Relaxed structures: Fm-3m Ag(111) on I41/a SrWO4(101)

14 cells of Ag(111) on 3 of SrWO4(101), with [11-2] along [1-3-1]; the film is strained by +4.7% and −0.2% in the plane and −1.6% along its normal. The learned potential PET-MAD placed the film on the substrate, for up to three pairs of terminations. DFT then relaxed up to 6 Å on each side of the interface, with the rest of the substrate held and the rest of the film rigid, and the same atoms of each slab alone.

The interface (Ag70O96Sr24W24), relaxed in r2SCAN+rVV10:
214
Lattice="8.1093 6.5091 0 -8.1093 6.5091 0 0 0 44.8" pbc="T T F"
O -3.767 5.988 7.286
O 1.64 5.988 7.286
O 7.046 5.988 7.286
Sr -5.343 7.894 7.574
Sr 0.063 7.894 7.574
Sr 5.469 7.894 7.574
O -2.048 3.723 7.692
O 3.358 3.723 7.692
O 0.655 10.232 7.692
O 0.711 2.721 8.209
O -1.992 9.23 8.209
O 3.414 9.23 8.209
W -2.703 5.18 8.451
W 2.703 5.18 8.451
W 0 11.689 8.451
O -6.727 6.29 8.77
O -1.321 6.29 8.77
O 4.085 6.29 8.77
O -1.265 1.232 9.563
O -3.968 7.742 9.563
O 1.438 7.742 9.563
W 0.012 2.464 9.808
W -2.691 8.973 9.808
W 2.715 8.973 9.808
O -3.53 4.802 10.007
O 1.876 4.801 10.007
O -0.827 11.311 10.007
O -0.784 3.887 10.54
O 4.622 3.887 10.54
O 1.919 10.396 10.54
O 1.317 1.89 10.887
O -1.386 8.399 10.887
O 4.02 8.399 10.887
Sr -5.407 6.247 11.01
Sr -0.001 6.247 11.01
Sr 5.405 6.247 11.01
Sr -2.703 3.59 12.24
Sr 2.703 3.59 12.24
Sr 0 10.099 12.24
O -1.272 1.473 12.352
O -3.975 7.982 12.352
O 1.431 7.982 12.352
O -7.332 5.978 12.723
O -1.926 5.978 12.723
O 3.48 5.978 12.723
O -4.629 5.083 13.132
O 0.777 5.083 13.132
O 6.183 5.083 13.132
W 0 0.896 13.47
W -2.703 7.406 13.47
W 2.703 7.406 13.47
O 1.272 2.118 13.766
O -1.431 8.628 13.766
O 3.975 8.628 13.766
O -1.272 3.49 14.403
O 4.134 3.49 14.403
O 1.431 9.999 14.403
W -5.406 4.712 14.699
W 0 4.712 14.699
W 5.406 4.712 14.699
O -3.48 7.035 15.038
O 1.926 7.035 15.038
O 7.332 7.035 15.038
O -6.183 6.14 15.446
O -0.777 6.14 15.446
O 4.629 6.14 15.446
O -4.134 4.136 15.817
O 1.272 4.136 15.817
O -1.431 10.645 15.817
Sr -5.406 8.528 15.929
Sr 0 8.528 15.929
Sr 5.406 8.528 15.929
Sr -2.703 5.835 17.158
Sr 2.703 5.835 17.158
Sr 0 12.344 17.158
O -1.272 3.718 17.27
O 4.134 3.718 17.27
O 1.431 10.227 17.27
O 0.777 1.714 17.641
O -1.926 8.223 17.641
O 3.48 8.223 17.641
O -4.629 7.328 18.049
O 0.777 7.328 18.049
O 6.183 7.328 18.049
W 0 3.142 18.388
W -2.703 9.651 18.388
W 2.703 9.651 18.388
O -4.134 4.364 18.684
O 1.272 4.364 18.684
O -1.431 10.873 18.684
O -6.678 5.735 19.321
O -1.272 5.735 19.321
O 4.134 5.735 19.321
W -5.406 6.957 19.617
W 0 6.957 19.617
W 5.406 6.957 19.617
O -0.777 2.771 19.956
O -3.48 9.28 19.956
O 1.926 9.28 19.956
O 1.926 1.876 20.364
O -0.777 8.385 20.364
O 4.629 8.385 20.364
O -4.146 6.373 20.734
O 1.266 6.378 20.728
O 6.668 6.373 20.732
Sr -2.695 4.256 20.872
Sr 2.706 4.256 20.871
Sr 0.007 10.762 20.873
Sr 0.008 1.599 22.068
Sr -2.693 8.103 22.062
Sr 2.711 8.107 22.068
O -6.734 5.952 22.212
O -1.317 5.952 22.21
O 4.082 5.959 22.21
O -1.897 10.467 22.549
O -4.599 3.966 22.56
O 0.795 3.958 22.552
O 3.545 3.045 23.046
O -1.866 3.059 23.08
O 0.845 9.548 23.088
W -5.411 5.388 23.281
W -0.009 5.378 23.292
W 5.406 5.382 23.272
O -4.16 6.647 23.538
O 1.242 6.639 23.536
O 6.662 6.634 23.529
O 1.373 1.533 24.297
O -1.354 8.041 24.288
O 4.069 8.066 24.303
W -2.677 2.672 24.634
W 2.722 2.678 24.6
W 0.02 9.14 24.631
O -6.098 5.073 24.871
O -0.721 5.079 24.877
O 4.718 5.073 24.865
O 2.018 4.13 25.313
O -3.352 4.101 25.432
O -0.653 10.575 25.417
Sr 2.699 6.448 25.504
Sr -2.746 6.461 25.517
Sr -0.018 12.936 25.502
O -1.573 1.895 25.802
O 1.095 8.365 25.828
O -4.282 8.481 25.813
Ag -3.909 9.319 28.215
Ag -1.595 1.899 28.255
Ag 1.291 2.36 28.332
Ag -3.335 4.254 28.274
Ag -0.425 4.732 28.278
Ag 5.334 5.644 28.307
Ag -5.087 6.554 28.342
Ag 0.717 7.51 28.276
Ag -1.018 9.867 28.263
Ag 1.894 10.3 28.287
Ag 2.456 5.141 28.419
Ag 3.627 7.945 28.392
Ag -2.133 7.036 28.486
Ag 0.164 12.6 28.519
Ag -3.183 2.581 30.595
Ag -0.316 3.024 30.578
Ag 2.594 3.466 30.617
Ag -4.948 4.871 30.604
Ag -2.058 5.307 30.633
Ag 0.822 5.831 30.609
Ag 3.748 6.269 30.647
Ag 6.609 6.764 30.629
Ag -3.788 7.692 30.625
Ag -0.849 8.185 30.626
Ag 2.013 8.609 30.603
Ag -2.646 10.443 30.565
Ag 0.26 10.883 30.644
Ag -6.653 7.234 30.664
Ag -0.175 1.333 32.909
Ag -1.913 3.657 32.909
Ag 0.983 4.122 32.909
Ag 3.88 4.587 32.909
Ag -6.547 5.517 32.909
Ag -3.651 5.982 32.909
Ag -0.754 6.447 32.909
Ag 2.142 6.912 32.909
Ag 5.038 7.377 32.909
Ag -5.388 8.307 32.909
Ag -2.492 8.772 32.909
Ag 0.404 9.236 32.909
Ag 3.3 9.701 32.909
Ag -1.334 11.561 32.909
Ag -1.772 1.96 35.206
Ag 1.124 2.425 35.206
Ag -3.509 4.285 35.206
Ag -0.613 4.75 35.206
Ag 2.283 5.215 35.206
Ag 5.179 5.68 35.206
Ag -5.247 6.61 35.206
Ag -2.351 7.075 35.206
Ag 0.545 7.54 35.206
Ag 3.441 8.005 35.206
Ag -4.089 9.399 35.206
Ag -1.192 9.864 35.206
Ag 1.704 10.329 35.206
Ag -0.034 12.654 35.206
Ag -0.472 3.051 37.514
Ag 2.424 3.516 37.514
Ag -5.106 4.911 37.514
Ag -2.21 5.376 37.514
Ag 0.686 5.841 37.514
Ag 3.582 6.306 37.514
Ag 6.479 6.771 37.514
Ag -6.844 7.236 37.514
Ag -3.948 7.701 37.514
Ag -1.052 8.166 37.514
Ag 1.845 8.631 37.514
Ag 4.741 9.096 37.514
Ag -2.789 10.49 37.514
Ag 0.107 10.955 37.514

The strained slab of Fm-3m Ag(111) alone (Ag70), relaxed in r2SCAN+rVV10:
70
Lattice="8.1093 6.5091 0 -8.1093 6.5091 0 0 0 22.4" pbc="T T F"
Ag -1.597 1.906 6.625
Ag 1.299 2.371 6.624
Ag -3.336 4.231 6.624
Ag -0.439 4.695 6.625
Ag 2.457 5.161 6.624
Ag 5.353 5.626 6.625
Ag -5.072 6.556 6.625
Ag -2.176 7.021 6.625
Ag 0.72 7.487 6.625
Ag 3.616 7.951 6.624
Ag -3.915 9.345 6.625
Ag -1.019 9.811 6.624
Ag 1.878 10.275 6.625
Ag 0.141 12.6 6.624
Ag -0.307 3.011 8.911
Ag 2.589 3.476 8.911
Ag -4.941 4.871 8.911
Ag -2.045 5.335 8.911
Ag 0.851 5.801 8.911
Ag 3.747 6.265 8.911
Ag 6.644 6.73 8.911
Ag -6.678 7.196 8.911
Ag -3.781 7.66 8.911
Ag -0.886 8.126 8.911
Ag 2.011 8.59 8.911
Ag 4.906 9.055 8.911
Ag -2.624 10.45 8.911
Ag 0.272 10.914 8.911
Ag -0.172 1.316 11.204
Ag -1.91 3.641 11.204
Ag 0.986 4.106 11.204
Ag 3.883 4.571 11.204
Ag -6.544 5.501 11.204
Ag -3.648 5.966 11.204
Ag -0.751 6.431 11.204
Ag 2.145 6.896 11.204
Ag 5.041 7.361 11.204
Ag -5.385 8.29 11.204
Ag -2.489 8.755 11.204
Ag 0.407 9.22 11.204
Ag 3.303 9.685 11.204
Ag -1.331 11.545 11.204
Ag -1.769 1.944 13.501
Ag 1.127 2.409 13.501
Ag -3.506 4.269 13.501
Ag -0.61 4.734 13.501
Ag 2.286 5.199 13.501
Ag 5.182 5.664 13.501
Ag -5.244 6.594 13.501
Ag -2.348 7.059 13.501
Ag 0.548 7.524 13.501
Ag 3.444 7.988 13.501
Ag -4.086 9.383 13.501
Ag -1.189 9.848 13.501
Ag 1.707 10.313 13.501
Ag -0.031 12.638 13.501
Ag -0.469 3.035 15.809
Ag 2.427 3.5 15.809
Ag -5.103 4.895 15.809
Ag -2.207 5.36 15.809
Ag 0.689 5.825 15.809
Ag 3.585 6.29 15.809
Ag 6.481 6.755 15.809
Ag -6.841 7.22 15.809
Ag -3.945 7.685 15.809
Ag -1.049 8.149 15.809
Ag 1.848 8.615 15.809
Ag 4.744 9.079 15.809
Ag -2.786 10.474 15.809
Ag 0.11 10.939 15.809
